Relaxed point defects in BaNb2O6 (C2221)

Each is one defect in a periodic cell, named by the atoms that it adds and removes. Nearby atoms may have rearranged, and its site needn't be the most stable one. Unless it was free, the lattice is the bulk crystal's, which may come from another functional.

One O vacancy (Ba12Nb24O71, net moment 1.6 μB), relaxed in r2SCAN:
107
Lattice="0 0 10.3398 0 12.2795 0 -11.7317 -18.4193 0" pbc="T T T"
O -5.449 -6.134 0.035
O -6.294 0.046 0.011
O -9.357 -12.25 0.104
O -2.398 6.207 0.089
O -7.858 -7.572 0.398
O -3.94 -1.438 0.411
O -0.03 4.695 0.396
Nb -9.971 -13.978 0.778
Nb -6.07 -7.851 0.778
Nb -9.938 -7.841 0.804
Nb -6.03 -1.72 0.77
Nb -2.144 -1.685 0.805
Nb -2.128 4.422 0.778
O -10.03 -3.649 1.107
O -5.625 -3.643 1.119
O -6.11 2.504 1.115
O -1.694 2.482 1.086
O -9.535 -9.743 1.155
O -7.833 -1.942 1.187
O -3.92 4.187 1.187
O -2.195 8.678 1.16
O -0.016 10.383 1.195
Ba -7.846 -11.388 2.53
Ba -7.79 -4.523 2.507
Ba -3.947 1.605 2.484
O -10.065 -13.311 2.641
O -9.541 -7.101 2.623
O -6.135 -7.136 2.61
Ba -3.91 -5.24 2.552
O -5.636 -0.983 2.606
O -2.223 -0.956 2.634
Ba -0.009 0.889 2.612
O -1.705 5.102 2.63
Ba -0.003 7.792 2.558
O -3.931 4.114 4.038
O -0.015 10.347 4.035
O -9.559 -9.794 4.075
O -10.004 -3.745 4.083
O -5.572 -3.639 4.056
O -7.853 -2.018 4.051
O -1.769 2.414 4.073
O -6.203 2.468 4.052
O -2.196 8.628 4.068
Nb -9.661 -14.05 4.412
Nb -9.644 -7.874 4.433
Nb -5.739 -7.89 4.405
Nb -1.834 -1.752 4.431
Nb -5.7 -1.714 4.409
Nb -1.796 4.375 4.422
O -7.845 -7.622 4.835
O -3.901 -1.458 4.834
O -0.001 4.565 4.818
O -5.391 -6.158 5.187
O -6.398 -0.054 5.202
O -9.385 -12.355 5.284
O -10.28 -6.139 5.279
O -1.461 0.041 5.282
O -2.388 6.034 5.274
O -7.702 -4.757 5.432
O -4.08 1.378 5.417
O -0.028 7.547 5.572
Nb -9.433 -4.513 5.852
Nb -2.365 1.639 5.872
Nb -6.122 1.725 5.919
Nb -1.929 7.828 5.949
Nb -9.921 -10.569 5.974
Nb -5.711 -4.39 5.985
O -9.642 -14.912 6.341
O -10.055 -8.654 6.324
O -5.646 -8.664 6.302
O -6.089 -2.508 6.316
O -1.693 -2.517 6.32
O -2.104 3.504 6.347
O -7.903 -10.332 6.378
O -3.882 -4.201 6.367
O -9.546 -5.117 7.713
Ba -7.832 -0.92 7.75
O -5.636 1.005 7.731
O -2.25 1.012 7.71
Ba -3.901 5.205 7.741
O -10.066 -11.297 7.816
Ba -7.829 -7.757 7.788
O -6.114 -5.15 7.756
Ba -3.904 -1.596 7.808
Ba -0.002 4.681 7.827
O -1.685 7.121 7.81
Ba 0.001 11.362 7.787
O -0.024 1.993 9.012
O -9.573 -14.714 9.235
O -7.833 -10.31 9.175
O -10.035 -8.602 9.244
O -5.658 -8.597 9.22
O -3.914 -4.166 9.171
O -6.118 -2.463 9.225
O -1.738 -2.467 9.245
O -2.206 3.713 9.228
Nb -5.707 1.744 9.539
Nb -1.8 1.769 9.543
Nb -9.645 -10.515 9.585
Nb -9.625 -4.383 9.571
Nb -5.709 -4.395 9.56
Nb -1.782 7.893 9.598
O -7.835 -4.627 9.915
O -3.899 1.523 9.907
O -11.716 -10.77 10.006
O -10.23 -6.085 10.316
O -1.541 0.016 10.315

One interstitial F atom (Ba12FNb24O72, charge -1), loosely relaxed in r2SCAN:
109
Lattice="0 0 10.3398 0 12.2795 0 -11.7317 6.1398 0" pbc="T T T"
O -10.268 6.139 0.004
O -2.398 6.146 0.005
O -9.255 12.269 0.002
O -3.899 10.855 0.246
O -7.842 4.673 0.326
O -11.707 10.81 0.343
Nb -6.019 4.435 0.715
Nb -2.089 4.399 0.797
Nb -9.902 10.574 0.755
Nb -2.115 10.594 0.759
Nb -9.917 16.667 0.789
Nb -5.884 10.482 0.948
O -1.683 2.462 1.126
O -5.746 8.468 1.078
O -10.003 8.616 1.125
O -2.193 8.638 1.109
O -9.547 14.736 1.124
O -6.132 14.748 1.124
O -3.9 4.16 1.198
O -7.737 10.297 1.228
O -0.002 10.298 1.206
F -4.451 9.833 2.528
Ba -0.004 0.898 2.583
O -9.477 5.185 2.571
O -6.163 5.164 2.565
O -1.639 5.201 2.571
Ba -3.946 7.101 2.587
Ba -7.847 7.621 2.579
Ba -0.015 7.701 2.578
O -10.065 11.309 2.584
O -2.213 11.39 2.571
O -5.774 11.716 2.594
Ba -7.886 13.217 2.597
Ba -3.927 13.891 2.585
O -3.899 4.162 3.943
O -0.009 10.318 3.941
O -1.684 2.501 4.039
O -10.031 8.602 4.03
O -2.202 8.617 4.031
O -7.805 10.313 3.963
O -6.138 14.747 4.034
O -9.556 14.784 4.043
O -5.755 8.571 4.081
Nb -5.622 10.565 4.262
Nb -5.705 4.402 4.38
Nb -1.782 4.453 4.408
Nb -9.605 10.517 4.369
Nb -1.816 10.542 4.361
Nb -9.62 16.728 4.424
O -7.82 4.705 4.817
O -11.715 10.838 4.826
O -3.887 10.868 4.865
O -10.309 6.15 5.141
O -5.399 6.164 5.123
O -2.458 6.157 5.14
O -9.322 12.298 5.145
O -6.306 12.235 5.183
O -1.486 12.293 5.175
O -0.001 7.605 5.517
O -3.897 13.753 5.496
O -7.844 7.576 5.558
Nb -9.649 7.835 5.925
Nb -1.821 7.844 5.916
Nb -5.725 13.946 5.888
Nb -1.842 1.772 5.973
Nb -5.756 7.93 5.989
Nb -9.661 14.032 5.976
O -5.613 3.662 6.285
O -2.211 3.702 6.298
O -9.518 9.795 6.299
O -6.082 9.841 6.262
O -1.698 9.804 6.288
O -10.03 15.969 6.306
O -0.016 1.993 6.387
O -3.911 8.108 6.38
O -7.831 14.241 6.368
O -6.189 7.037 7.717
O -9.528 7.056 7.749
O -1.653 7.08 7.749
Ba -3.93 10.747 7.74
O -10.079 13.21 7.744
O -2.266 13.244 7.747
O -5.561 13.252 7.748
Ba -7.807 4.552 7.755
Ba -3.936 5.244 7.767
Ba -11.73 10.721 7.755
Ba -7.782 11.377 7.762
Ba -0.012 11.401 7.755
O -0.004 1.984 9.116
O -3.911 8.09 9.116
O -7.825 14.212 9.129
O -5.61 3.637 9.2
O -2.203 3.661 9.207
O -9.506 9.811 9.198
O -6.097 9.771 9.236
O -1.693 9.819 9.193
O -10.036 15.921 9.198
Nb -9.912 7.893 9.527
Nb -2.093 7.909 9.516
Nb -2.104 1.705 9.598
Nb -6.065 7.847 9.55
Nb -9.926 13.969 9.587
Nb -6.006 13.967 9.572
O -7.877 7.542 9.921
O -0.004 7.574 9.979
O -3.907 13.737 10.008
O -5.371 6.102 10.27
O -6.262 12.193 10.287
O -1.433 12.269 10.31

One interstitial F atom (Ba12FNb24O72, charge +1), loosely relaxed in r2SCAN:
109
Lattice="0 0 10.3398 0 12.2795 0 -11.7317 6.1398 0" pbc="T T T"
O -6.401 12.321 0
O -1.535 12.366 0
O -10.238 6.241 0.069
O -2.484 6.208 0.096
O -9.352 12.4 0.123
O -0.023 4.764 0.345
O -7.773 4.934 0.284
O -3.984 10.905 0.343
Nb -2.172 10.653 0.727
Nb -9.564 16.861 0.699
Nb -1.892 4.446 0.783
Nb -5.768 4.453 0.76
Nb -9.842 10.612 0.832
Nb -5.991 10.575 0.79
O -8.796 14.847 1.008
O -1.735 2.526 1.132
O -10.074 8.692 1.131
O -5.658 8.664 1.144
O -6.164 14.814 1.101
O -3.93 4.208 1.198
O -2.178 8.715 1.166
O -7.876 10.371 1.224
F -0.087 10.603 1.197
O -10.22 14.921 1.306
Ba -0.026 0.887 2.531
O -9.519 5.186 2.579
O -6.198 5.207 2.571
O -1.704 5.174 2.594
Ba -3.931 7.06 2.574
Ba -7.838 7.713 2.569
O -10.139 11.318 2.626
O -5.603 11.34 2.584
O -2.302 11.369 2.598
Ba -3.928 13.877 2.567
Ba -7.804 13.101 2.75
Ba -0.097 7.47 2.86
O -3.951 4.184 3.939
O -0.043 10.288 3.923
O -1.726 2.475 4.043
O -10.071 8.579 4.043
O -5.659 8.628 4.037
O -7.878 10.329 3.959
O -6.126 14.743 4.027
O -2.264 8.605 4.069
O -9.578 14.738 4.069
Nb -5.784 4.384 4.337
Nb -1.855 10.507 4.334
Nb -9.686 10.497 4.437
Nb -5.734 10.579 4.436
Nb -9.675 16.676 4.403
Nb -1.88 4.434 4.476
O -7.862 4.66 4.791
O -0.049 4.716 4.806
O -3.935 10.823 4.83
O -2.483 6.174 5.141
O -10.326 6.104 5.188
O -5.458 6.127 5.192
O -1.512 12.241 5.222
O -9.393 12.274 5.212
O -6.397 12.29 5.167
O -7.859 7.571 5.513
O -3.913 13.729 5.489
O -0.045 7.599 5.606
Nb -1.834 1.729 5.935
Nb -9.676 7.794 5.902
Nb -5.707 13.988 5.933
Nb -5.785 7.888 5.959
Nb -1.867 7.867 6.002
Nb -9.677 14.045 6.024
O -5.637 3.651 6.287
O -2.246 3.685 6.31
O -9.563 9.774 6.316
O -6.169 9.826 6.296
O -1.739 9.801 6.313
O -7.849 14.245 6.346
O -10.063 15.968 6.317
O -0.027 1.969 6.385
O -3.972 8.121 6.39
Ba -7.811 4.63 7.688
Ba -0.027 4.662 7.748
Ba -3.953 5.282 7.742
Ba -3.936 10.733 7.735
Ba -7.831 11.424 7.726
O -9.512 7.099 7.778
O -6.214 7.115 7.758
O -1.78 7.06 7.782
Ba -0.041 11.41 7.772
O -5.571 13.243 7.757
O -10.08 13.257 7.813
O -2.301 13.276 7.754
O -7.846 14.271 9.003
O -0.02 2.031 9.129
O -3.932 8.19 9.144
O -5.653 3.727 9.189
O -2.23 3.728 9.209
O -9.552 9.911 9.219
O -6.14 9.854 9.213
O -1.743 9.885 9.235
O -10.014 16.006 9.256
Nb -9.931 8.003 9.492
Nb -6.072 14.073 9.529
Nb -2.188 1.769 9.552
Nb -6.044 7.888 9.573
Nb -2.105 7.924 9.598
Nb -9.953 14.032 9.627
O -0.083 7.611 9.826
O -7.859 7.703 9.99
O -3.975 13.807 9.995
O -5.351 6.22 10.337

One interstitial F atom (Ba12FNb24O72, charge +3), loosely relaxed in r2SCAN:
109
Lattice="0 0 10.3398 0 12.2795 0 -11.7317 6.1398 0" pbc="T T T"
O -1.492 12.321 0.034
O -9.352 12.366 0.016
O -6.467 12.419 0.009
O -10.238 6.222 0.066
O -2.485 6.25 0.063
O -0.073 4.791 0.349
O -7.786 4.991 0.279
O -4.006 10.932 0.348
Nb -9.592 16.823 0.665
Nb -5.893 4.465 0.793
Nb -2.054 4.46 0.777
Nb -9.982 10.614 0.814
Nb -6.094 10.618 0.769
Nb -2.23 10.635 0.757
O -8.61 14.827 0.769
O -1.706 2.544 1.147
O -10.078 8.698 1.132
O -5.655 8.7 1.135
O -2.202 8.705 1.147
O -6.086 14.821 1.138
O -3.961 4.248 1.204
O -7.907 10.394 1.209
F -0.039 10.455 1.168
O -9.993 14.773 1.21
Ba -0.014 0.865 2.533
O -9.504 5.074 2.568
O -6.223 5.188 2.602
O -1.712 5.196 2.598
Ba -3.954 7.071 2.573
Ba -7.846 7.743 2.551
O -10.134 11.354 2.619
O -5.626 11.359 2.591
O -2.267 11.359 2.6
Ba -3.905 13.86 2.607
Ba -0.14 7.563 2.715
Ba -7.818 13.14 2.693
O -0.022 10.261 3.943
O -3.965 4.142 3.963
O -10.087 8.614 4.049
O -7.867 10.329 3.961
O -1.725 2.478 4.061
O -5.671 8.639 4.051
O -2.299 8.623 4.052
O -9.548 14.71 4.11
O -6.203 14.738 4.125
Nb -5.76 4.394 4.393
Nb -1.822 4.435 4.437
Nb -1.816 10.524 4.368
Nb -9.651 10.56 4.433
Nb -5.713 10.594 4.419
Nb -9.634 16.668 4.42
O -7.853 4.669 4.848
O -0.024 4.731 4.833
O -3.927 10.851 4.832
O -2.513 6.142 5.143
O -10.316 6.094 5.178
O -5.458 6.139 5.236
O -9.302 12.321 5.235
O -6.411 12.301 5.217
O -1.51 12.278 5.217
O -7.907 7.57 5.506
O -0.109 7.575 5.52
O -3.931 13.726 5.538
Nb -9.862 7.852 5.895
Nb -6.063 7.887 5.942
Nb -1.923 1.743 5.97
Nb -2.209 7.894 5.981
Nb -10.077 13.988 5.956
Nb -5.728 13.98 5.972
O -5.659 3.641 6.335
O -2.238 3.682 6.309
O -9.561 9.796 6.308
O -6.171 9.819 6.3
O -1.729 9.796 6.299
O -10.057 15.912 6.333
O -0.034 1.97 6.407
O -4.019 8.131 6.393
O -7.888 14.151 6.98
Ba -7.813 4.706 7.69
Ba -3.925 10.768 7.729
Ba -7.842 11.422 7.724
Ba -0.051 4.627 7.76
Ba -3.961 5.26 7.755
O -9.511 7.13 7.765
O -1.762 7.11 7.754
O -6.234 7.174 7.782
Ba -0.032 11.384 7.781
O -10.24 13.175 7.77
O -5.491 13.215 7.796
O -2.29 13.302 7.788
O -7.924 14.226 8.446
O -11.721 8.165 9.139
O -3.934 8.207 9.113
O -5.711 3.674 9.208
O -2.246 3.724 9.231
O -9.561 9.88 9.22
O -6.15 9.898 9.218
O -1.765 9.873 9.225
O -10.026 15.988 9.23
Nb -9.607 7.964 9.54
Nb -9.86 13.989 9.502
Nb -1.79 1.787 9.563
Nb -5.759 7.949 9.566
Nb -1.923 7.927 9.567
Nb -5.635 14.021 9.597
O -0.047 7.642 9.861
O -7.818 7.711 10.002
O -3.885 13.781 10.055
O -5.356 6.2 10.334

One interstitial F atom (Ba12FNb24O72, atomic moments summing to 0.8 μB), loosely relaxed in r2SCAN:
109
Lattice="0 0 10.3398 0 12.2795 0 -11.7317 6.1398 0" pbc="T T T"
O -10.298 6.11 0.001
O -3.962 10.926 0.06
O -7.863 4.635 0.328
O -11.722 10.793 0.345
Nb -6.063 4.404 0.708
Nb -2.126 4.366 0.76
Nb -9.925 10.558 0.766
Nb -10.006 16.643 0.809
Nb -5.873 10.44 0.914
Nb -2.33 10.464 0.867
O -5.789 8.464 1.104
O -2.068 8.519 1.117
O -10 8.599 1.134
O -9.536 14.711 1.138
O -6.132 14.72 1.139
O -1.691 2.44 1.152
O -3.918 4.132 1.205
O -7.732 10.292 1.187
O -0.067 10.261 1.187
F -3.952 9.747 2.141
O -9.508 5.17 2.565
O -6.178 5.174 2.559
O -1.661 5.189 2.556
Ba -11.728 7.031 2.614
Ba -3.917 7.092 2.556
Ba -7.853 7.655 2.633
O -10.066 11.315 2.579
O -5.679 11.509 2.587
O -2.174 11.465 2.57
Ba -7.831 13.158 2.616
Ba -11.702 13.797 2.645
Ba -3.906 13.876 2.65
O -3.915 4.186 3.958
O -10.049 8.625 4.049
O -2.196 8.635 4.05
O -7.833 10.342 3.961
O -0.01 10.338 3.958
O -1.694 2.52 4.06
O -5.654 8.672 4.059
O -9.522 14.796 4.053
O -6.136 14.772 4.05
Nb -5.736 4.428 4.345
Nb -1.8 4.48 4.395
Nb -9.646 10.54 4.393
Nb -5.718 10.638 4.408
Nb -1.824 10.574 4.361
Nb -9.622 16.737 4.425
O -7.819 4.742 4.819
O -11.723 10.88 4.818
O -3.908 10.894 4.79
O -10.296 6.177 5.139
O -5.399 6.207 5.099
O -2.47 6.186 5.133
O -9.326 12.329 5.14
O -6.378 12.309 5.204
O -1.508 12.313 5.193
O -7.829 7.633 5.538
O -11.73 13.776 5.532
O -3.914 13.779 5.533
Nb -9.639 7.849 5.929
Nb -1.815 7.871 5.912
Nb -5.726 14.034 5.935
Nb -1.831 1.806 6.002
Nb -5.728 7.93 5.973
Nb -9.648 14.051 5.998
O -5.62 3.704 6.296
O -2.207 3.728 6.306
O -9.526 9.818 6.308
O -1.712 9.83 6.292
O -6.106 9.863 6.296
O -10.037 15.99 6.307
O -0.013 2.01 6.417
O -7.831 14.294 6.41
O -3.921 8.144 6.467
O -6.211 7.057 7.707
O -1.628 7.073 7.738
Ba -3.901 10.82 7.688
Ba -7.816 4.58 7.763
Ba -3.904 5.263 7.797
O -9.523 7.064 7.753
Ba -11.727 10.725 7.768
Ba -7.774 11.363 7.808
Ba -0.022 11.371 7.785
O -10.055 13.223 7.76
O -5.559 13.254 7.76
O -2.273 13.254 7.766
O -7.79 14.211 9.137
O -0.029 1.913 9.153
O -5.625 3.617 9.209
O -2.207 3.618 9.223
O -3.908 7.876 9.24
O -6.046 9.691 9.194
O -1.814 9.727 9.211
O -9.536 9.775 9.195
O -10.046 15.903 9.208
Nb -9.892 7.865 9.547
Nb -2.006 1.62 9.641
Nb -6.101 7.791 9.554
Nb -1.716 7.823 9.572
Nb -5.826 13.921 9.622
Nb -9.649 13.992 9.572
O -7.911 7.488 9.957
O -11.641 13.644 9.98
O -3.906 13.725 10.036
O -5.389 6.083 10.278
O -2.439 6.129 10.29
O -9.237 12.227 10.335
O -6.308 12.181 10.271
O -1.55 12.167 10.338

One interstitial F atom (Ba12FNb24O72, charge +2, atomic moments summing to 0.9 μB), loosely relaxed in r2SCAN:
109
Lattice="0 0 10.3398 0 12.2795 0 -11.7317 6.1398 0" pbc="T T T"
O -2.467 6.112 0
O -6.387 12.266 0.029
O -9.336 12.352 0.076
O -7.818 4.7 0.325
O -11.723 10.818 0.289
O -3.909 10.833 0.359
Nb -9.646 10.524 0.613
Nb -5.708 4.411 0.739
Nb -5.702 10.551 0.746
Nb -1.789 4.415 0.77
Nb -1.796 10.553 0.763
Nb -9.603 16.685 0.753
O -1.735 2.478 1.116
O -10.102 8.614 1.099
O -5.662 8.614 1.117
O -2.243 8.618 1.124
O -9.564 14.779 1.125
O -6.142 14.767 1.105
O -3.918 4.176 1.202
O -7.873 10.274 1.18
O -0.001 10.321 1.219
Ba -7.818 7.65 2.531
F -10.413 11.378 2.505
Ba -7.802 13.282 2.513
Ba -3.912 13.855 2.546
Ba -0.021 0.907 2.573
O -9.48 5.209 2.577
O -6.214 5.179 2.561
O -1.693 5.163 2.585
Ba -3.921 7.042 2.556
Ba -0.032 7.709 2.563
O -5.607 11.266 2.615
O -2.268 11.307 2.593
O -8.323 10.821 3.414
O -3.993 4.165 3.921
O -11.706 16.448 3.922
O -1.721 2.488 4.027
O -2.208 8.625 4.033
O -10.038 8.651 4.019
O -5.525 8.661 4.049
O -9.51 14.774 4.017
O -6.147 14.771 4.021
O -7.684 10.012 4.27
Nb -1.841 10.521 4.347
Nb -5.997 4.42 4.358
Nb -2.179 4.411 4.4
Nb -9.761 16.681 4.383
Nb -5.554 10.623 4.472
Nb -10.097 10.514 4.581
O -7.865 4.721 4.834
O -0.139 4.736 4.849
O -3.788 10.906 4.937
O -2.503 6.175 5.149
O -9.364 12.26 5.116
O -6.357 12.277 5.129
O -5.411 6.128 5.15
O -10.293 6.157 5.166
O -1.426 12.27 5.174
O -7.816 7.617 5.508
O -11.721 13.721 5.477
O -3.904 13.735 5.467
Nb -1.799 1.742 5.932
Nb -9.611 7.785 5.936
Nb -5.692 7.892 5.947
Nb -5.683 13.996 5.92
Nb -1.775 7.842 5.952
Nb -9.65 14.018 5.959
O -5.644 3.652 6.281
O -2.279 3.68 6.284
O -9.644 9.814 6.34
O -6.055 9.839 6.304
O -1.665 9.779 6.296
O -10.053 15.949 6.275
O -0.008 2.003 6.364
O -3.899 8.109 6.396
O -7.843 14.219 6.355
O -6.204 7.117 7.731
Ba -7.794 11.398 7.67
Ba -0.026 11.389 7.745
O -10.104 13.215 7.738
O -5.591 13.236 7.741
O -2.287 13.248 7.728
Ba -7.824 4.573 7.758
Ba -0.095 4.597 7.802
Ba -3.953 5.264 7.758
O -9.494 7.096 7.753
O -1.672 7.087 7.762
Ba -3.875 10.729 7.809
O -0.041 1.996 9.096
O -3.958 8.13 9.118
O -7.872 14.244 9.107
O -5.628 3.667 9.19
O -2.257 3.662 9.205
O -9.51 9.834 9.17
O -6.145 9.816 9.204
O -1.699 9.807 9.211
O -10.05 15.942 9.199
Nb -2.204 1.725 9.55
Nb -6.075 14.011 9.543
Nb -10.009 7.827 9.573
Nb -6.115 7.863 9.554
Nb -2.174 7.878 9.57
Nb -10.017 14.005 9.552
O -7.902 7.592 9.996
O -0.06 7.59 9.994
O -3.982 13.715 9.991
O -10.327 6.098 10.308
O -5.412 6.177 10.307
O -1.504 12.314 10.32
